Relaxed structures from a DFT study of Al(CH3)ClF adsorbed on Al-terminated RuAl(100)

They can include metastable forms and reference structures, such as a clean host or a free molecule. Learned potentials proposed many of the starting structures, and made any amorphous part.

A slab (Al49CClFH3Ru36), relaxed in rev-vdW-DF2 with the first 48 atoms held:
91
Lattice="10.7907 0 0 -4.1503 9.9606 0 0 0 27.5" pbc="T T F"
Al 0 0 6
Al 4.15 0.83 6
Al 8.3 1.66 6
Al 1.66 2.49 6
Al 5.81 3.32 6
Al -0.83 4.15 6
Al 3.32 4.98 6
Al 7.471 5.81 6
Al 0.83 6.64 6
Al 4.98 7.471 6
Al -1.66 8.3 6
Al 2.49 9.131 6
Ru 2.075 0.415 7.496
Ru 6.225 1.245 7.496
Ru -0.415 2.075 7.496
Ru 3.735 2.905 7.496
Ru 7.886 3.735 7.496
Ru 1.245 4.565 7.496
Ru 5.395 5.395 7.496
Ru -1.245 6.225 7.496
Ru 2.905 7.056 7.496
Ru 7.055 7.886 7.496
Ru 0.415 8.716 7.496
Ru 4.565 9.546 7.496
Al 0 0 8.993
Al 4.15 0.83 8.993
Al 8.3 1.66 8.993
Al 1.66 2.49 8.993
Al 5.81 3.32 8.993
Al -0.83 4.15 8.993
Al 3.32 4.98 8.993
Al 7.471 5.81 8.993
Al 0.83 6.64 8.993
Al 4.98 7.471 8.993
Al -1.66 8.3 8.993
Al 2.49 9.131 8.993
Ru 2.075 0.415 10.489
Ru 6.225 1.245 10.489
Ru -0.415 2.075 10.489
Ru 3.735 2.905 10.489
Ru 7.886 3.735 10.489
Ru 1.245 4.565 10.489
Ru 5.395 5.395 10.489
Ru -1.245 6.225 10.489
Ru 2.905 7.056 10.489
Ru 7.055 7.886 10.489
Ru 0.415 8.716 10.489
Ru 4.565 9.546 10.489
Al 4.149 0.817 11.965
Al 8.3 1.66 11.953
Al 1.661 2.499 11.958
Al 5.811 3.319 11.953
Al -0.835 4.185 11.99
Al 3.307 4.981 11.953
Al 7.504 5.82 11.989
Al 0.8 6.641 12.01
Al 4.989 7.476 11.959
Al -1.649 8.273 12.013
Al 2.48 9.124 11.964
Al -4.144 9.947 11.956
Ru 2.071 0.434 13.52
Ru 6.23 1.249 13.493
Ru -0.414 2.058 13.488
Ru 3.738 2.906 13.51
Ru 7.889 3.739 13.509
Ru 1.236 4.583 13.517
Ru 5.377 5.389 13.485
Ru 2.919 7.058 13.514
Ru 7.076 7.882 13.528
Ru 0.404 8.696 13.549
Ru 4.565 9.548 13.512
Ru -1.232 6.24 14.008
Al 4.169 0.831 14.77
Al 8.292 1.661 14.777
Al 1.662 2.51 14.774
Al 5.814 3.312 14.775
Al -0.801 4.013 14.816
Al 3.316 4.97 14.769
Al 7.329 5.773 14.807
Al 4.991 7.477 14.774
Al 2.483 9.143 14.77
Al 6.629 9.955 14.773
Al -1.69 8.486 14.949
Al 1 6.667 14.957
Al -1.28 6.374 16.578
F -1.681 8.168 16.788
Cl 0.897 6.559 17.361
H 7.434 5.348 17.798
C 8.52 5.412 17.982
H 8.882 4.378 18.107
H -2.134 5.935 18.943

A slab (Al49CClFH3Ru36), relaxed in rev-vdW-DF2 with the first 48 atoms held:
91
Lattice="10.7907 0 0 -4.1503 9.9606 0 0 0 27.5" pbc="T T F"
Al 0 0 6
Al 4.15 0.83 6
Al 8.3 1.66 6
Al 1.66 2.49 6
Al 5.81 3.32 6
Al -0.83 4.15 6
Al 3.32 4.98 6
Al 7.471 5.81 6
Al 0.83 6.64 6
Al 4.98 7.471 6
Al -1.66 8.3 6
Al 2.49 9.131 6
Ru 2.075 0.415 7.496
Ru 6.225 1.245 7.496
Ru -0.415 2.075 7.496
Ru 3.735 2.905 7.496
Ru 7.886 3.735 7.496
Ru 1.245 4.565 7.496
Ru 5.395 5.395 7.496
Ru -1.245 6.225 7.496
Ru 2.905 7.056 7.496
Ru 7.055 7.886 7.496
Ru 0.415 8.716 7.496
Ru 4.565 9.546 7.496
Al 0 0 8.993
Al 4.15 0.83 8.993
Al 8.3 1.66 8.993
Al 1.66 2.49 8.993
Al 5.81 3.32 8.993
Al -0.83 4.15 8.993
Al 3.32 4.98 8.993
Al 7.471 5.81 8.993
Al 0.83 6.64 8.993
Al 4.98 7.471 8.993
Al -1.66 8.3 8.993
Al 2.49 9.131 8.993
Ru 2.075 0.415 10.489
Ru 6.225 1.245 10.489
Ru -0.415 2.075 10.489
Ru 3.735 2.905 10.489
Ru 7.886 3.735 10.489
Ru 1.245 4.565 10.489
Ru 5.395 5.395 10.489
Ru -1.245 6.225 10.489
Ru 2.905 7.056 10.489
Ru 7.055 7.886 10.489
Ru 0.415 8.716 10.489
Ru 4.565 9.546 10.489
Al 4.156 0.817 11.956
Al 8.299 1.647 11.965
Al 1.66 2.49 11.953
Al 5.811 3.329 11.958
Al -0.829 4.149 11.953
Al 3.315 5.015 11.99
Al 7.457 5.811 11.953
Al 0.863 6.65 11.989
Al 4.95 7.471 12.01
Al -1.651 8.306 11.959
Al 2.501 9.103 12.013
Al 6.63 9.954 11.964
Ru 2.075 0.418 13.512
Ru 6.222 1.264 13.52
Ru -0.411 2.079 13.493
Ru 3.736 2.889 13.488
Ru 7.888 3.736 13.51
Ru 1.249 4.569 13.509
Ru 5.386 5.413 13.517
Ru -1.264 6.219 13.485
Ru 7.069 7.888 13.515
Ru 0.436 8.712 13.528
Ru 4.554 9.526 13.549
Ru 2.918 7.07 14.009
Al 10.784 0.012 14.77
Al 4.139 0.824 14.773
Al 8.319 1.661 14.77
Al 1.652 2.491 14.778
Al 5.813 3.34 14.774
Al -0.827 4.142 14.775
Al 3.35 4.844 14.817
Al 7.466 5.8 14.769
Al 0.688 6.603 14.807
Al -1.65 8.307 14.774
Al 2.46 9.316 14.949
Al 5.15 7.497 14.957
Al 2.869 7.205 16.579
F 2.472 9.001 16.788
Cl 5.047 7.386 17.362
H 0.787 6.197 17.803
C 1.875 6.248 17.984
H 2.226 5.209 18.102
H 2.019 6.762 18.949

A slab (Al49CClFH3Ru36), relaxed in rev-vdW-DF2 with the first 48 atoms held:
91
Lattice="10.7907 0 0 -4.1503 9.9606 0 0 0 27.5" pbc="T T F"
Al 0 0 6
Al 4.15 0.83 6
Al 8.3 1.66 6
Al 1.66 2.49 6
Al 5.81 3.32 6
Al -0.83 4.15 6
Al 3.32 4.98 6
Al 7.471 5.81 6
Al 0.83 6.64 6
Al 4.98 7.471 6
Al -1.66 8.3 6
Al 2.49 9.131 6
Ru 2.075 0.415 7.496
Ru 6.225 1.245 7.496
Ru -0.415 2.075 7.496
Ru 3.735 2.905 7.496
Ru 7.886 3.735 7.496
Ru 1.245 4.565 7.496
Ru 5.395 5.395 7.496
Ru -1.245 6.225 7.496
Ru 2.905 7.056 7.496
Ru 7.055 7.886 7.496
Ru 0.415 8.716 7.496
Ru 4.565 9.546 7.496
Al 0 0 8.993
Al 4.15 0.83 8.993
Al 8.3 1.66 8.993
Al 1.66 2.49 8.993
Al 5.81 3.32 8.993
Al -0.83 4.15 8.993
Al 3.32 4.98 8.993
Al 7.471 5.81 8.993
Al 0.83 6.64 8.993
Al 4.98 7.471 8.993
Al -1.66 8.3 8.993
Al 2.49 9.131 8.993
Ru 2.075 0.415 10.489
Ru 6.225 1.245 10.489
Ru -0.415 2.075 10.489
Ru 3.735 2.905 10.489
Ru 7.886 3.735 10.489
Ru 1.245 4.565 10.489
Ru 5.395 5.395 10.489
Ru -1.245 6.225 10.489
Ru 2.905 7.056 10.489
Ru 7.055 7.886 10.489
Ru 0.415 8.716 10.489
Ru 4.565 9.546 10.489
Al 10.786 0.001 11.983
Al 4.148 0.83 11.967
Al 8.302 1.669 11.984
Al 1.652 2.49 11.969
Al 5.82 3.322 11.973
Al -0.834 4.139 11.983
Al 3.326 4.983 11.967
Al 7.48 5.806 11.986
Al 0.822 6.638 11.969
Al 4.975 7.475 11.99
Al -1.661 8.294 11.97
Al 2.5 9.137 11.971
Ru 2.061 0.414 13.518
Ru 6.221 1.249 13.531
Ru 3.736 2.908 13.516
Ru 1.251 4.565 13.52
Ru 5.414 5.409 13.513
Ru -1.254 6.217 13.547
Ru 2.906 7.056 13.508
Ru 7.038 7.879 13.506
Ru 0.422 8.717 13.518
Ru 4.587 9.542 13.537
Ru -0.41 2.049 13.558
Ru 7.882 3.756 13.571
Al 4.132 0.826 14.786
Al 8.299 1.652 14.799
Al 1.665 2.487 14.794
Al 5.801 3.339 14.795
Al -0.818 4.137 14.801
Al 3.342 4.998 14.782
Al 0.833 6.642 14.787
Al -1.672 8.304 14.755
Al 2.514 9.126 14.789
Al 7.46 5.859 14.946
Al 6.655 9.909 14.941
Al 4.929 7.466 14.992
F 7.367 6.195 16.784
Al 5.972 7.348 17.325
Cl -3.849 9.55 17.312
C 5.772 6.955 19.238
H 5.348 5.95 19.39
H 5.104 7.678 19.729
H 6.745 6.99 19.754

A slab (Al49CClFH3Ru36), relaxed in rev-vdW-DF2 with the first 48 atoms held:
91
Lattice="10.7907 0 0 -4.1503 9.9606 0 0 0 27.5" pbc="T T F"
Al 0 0 6
Al 4.15 0.83 6
Al 8.3 1.66 6
Al 1.66 2.49 6
Al 5.81 3.32 6
Al -0.83 4.15 6
Al 3.32 4.98 6
Al 7.471 5.81 6
Al 0.83 6.64 6
Al 4.98 7.471 6
Al -1.66 8.3 6
Al 2.49 9.131 6
Ru 2.075 0.415 7.496
Ru 6.225 1.245 7.496
Ru -0.415 2.075 7.496
Ru 3.735 2.905 7.496
Ru 7.886 3.735 7.496
Ru 1.245 4.565 7.496
Ru 5.395 5.395 7.496
Ru -1.245 6.225 7.496
Ru 2.905 7.056 7.496
Ru 7.055 7.886 7.496
Ru 0.415 8.716 7.496
Ru 4.565 9.546 7.496
Al 0 0 8.993
Al 4.15 0.83 8.993
Al 8.3 1.66 8.993
Al 1.66 2.49 8.993
Al 5.81 3.32 8.993
Al -0.83 4.15 8.993
Al 3.32 4.98 8.993
Al 7.471 5.81 8.993
Al 0.83 6.64 8.993
Al 4.98 7.471 8.993
Al -1.66 8.3 8.993
Al 2.49 9.131 8.993
Ru 2.075 0.415 10.489
Ru 6.225 1.245 10.489
Ru -0.415 2.075 10.489
Ru 3.735 2.905 10.489
Ru 7.886 3.735 10.489
Ru 1.245 4.565 10.489
Ru 5.395 5.395 10.489
Ru -1.245 6.225 10.489
Ru 2.905 7.056 10.489
Ru 7.055 7.886 10.489
Ru 0.415 8.716 10.489
Ru 4.565 9.546 10.489
Al 0.006 0 11.958
Al 4.147 0.861 12.009
Al 8.281 1.656 11.961
Al 1.693 2.493 11.991
Al 5.781 3.313 12.012
Al -0.826 4.15 11.953
Al 3.332 4.95 11.991
Al 7.466 5.804 11.96
Al 0.832 6.638 11.953
Al 4.983 7.463 11.958
Al -1.657 8.305 11.957
Al 2.486 9.151 11.959
Ru 2.091 0.418 13.52
Ru 6.2 1.26 13.542
Ru -0.435 2.068 13.49
Ru 7.902 3.737 13.518
Ru 1.252 4.56 13.508
Ru 5.397 5.377 13.532
Ru -1.24 6.222 13.5
Ru 2.903 7.08 13.487
Ru 7.056 7.885 13.495
Ru 0.418 8.705 13.512
Ru 4.573 9.54 13.517
Ru 3.746 2.894 14.01
Al 8.287 1.641 14.771
Al 1.521 2.455 14.818
Al -0.822 4.157 14.778
Al 3.286 5.126 14.809
Al 7.48 5.826 14.771
Al 0.826 6.637 14.774
Al 4.992 7.46 14.776
Al -1.669 8.289 14.767
Al 2.497 9.15 14.77
Al -4.134 9.954 14.775
Al 5.992 3.354 14.948
Al 4.172 0.661 14.954
Al 3.882 2.939 16.579
F 5.677 3.339 16.788
Cl 4.075 0.761 17.36
H 2.873 5.013 17.814
C 2.916 3.923 17.988
H 1.875 3.578 18.097
H 3.422 3.765 18.955
